Relaxed structures from a DFT study of a (100) superlattice of rutile TiO2 and ZrO2; 2 and 2 cation planes in turn, stress-free

They can include metastable forms, forms that only their symmetry keeps from distorting, and reference structures, such as a clean host or a free molecule. Many lattices were held, and may come from another functional. Learned potentials proposed many of the starting structures, and made any amorphous part.

A crystal, started in the rutile structure (TiZrO4), loosely relaxed in PBEsol with the lattice free:
{"group": "P2_1", "cell": {"a": 3.142, "b": 4.71, "c": 9.44, "beta": 90.22}, "sites": [["O", "2a", 0.2461, 0.8176, 0.7118], ["O", "2a", 0.2509, 0.1936, 0.0309], ["O", "2a", 0.2523, 0.7904, 0.2348], ["O", "2a", 0.2534, 0.2033, 0.5227], ["Ti", "2a", 0.3247, 0.5025, 0.3827], ["Zr", "2a", 0.2471, 0.4944, 0.8666]]}

A crystal, started in the rutile structure (TiZrO4), relaxed in PBEsol with the lattice free:
{"group": "Pc", "cell": {"a": 3.147, "b": 9.432, "c": 5.651, "beta": 123.59}, "sites": [["O", "2a", 0.2788, 0.0223, 0.2968], ["O", "2a", 0.3009, 0.4692, 0.8097], ["O", "2a", 0.6739, 0.2121, 0.6844], ["O", "2a", 0.7004, 0.2649, 0.2119], ["Ti", "2a", 0.0633, 0.1172, 0.499], ["Zr", "2a", 0.0001, 0.3666, 0.0083]]}

A crystal, started in the rutile structure (TiZrO4), relaxed in r2SCAN+rVV10 with the lattice free:
{"group": "Pc", "cell": {"a": 3.154, "b": 9.432, "c": 5.655, "beta": 123.7}, "sites": [["O", "2a", 0.2831, 0.0226, 0.298], ["O", "2a", 0.3006, 0.4691, 0.8091], ["O", "2a", 0.6735, 0.2113, 0.6841], ["O", "2a", 0.7019, 0.2645, 0.2123], ["Ti", "2a", 0.0586, 0.1167, 0.4991], ["Zr", "2a", 0.9998, 0.3662, 0.0076]]}

A crystal, started in the rutile structure (TiZrO4), relaxed in LDA with the lattice free:
{"group": "Pc", "cell": {"a": 3.119, "b": 9.359, "c": 5.604, "beta": 123.6}, "sites": [["O", "2a", 0.2844, 0.0223, 0.2989], ["O", "2a", 0.2985, 0.4688, 0.807], ["O", "2a", 0.677, 0.2111, 0.6838], ["O", "2a", 0.7014, 0.2643, 0.2125], ["Ti", "2a", 0.0572, 0.1167, 0.5007], ["Zr", "2a", 0.9988, 0.366, 0.0072]]}
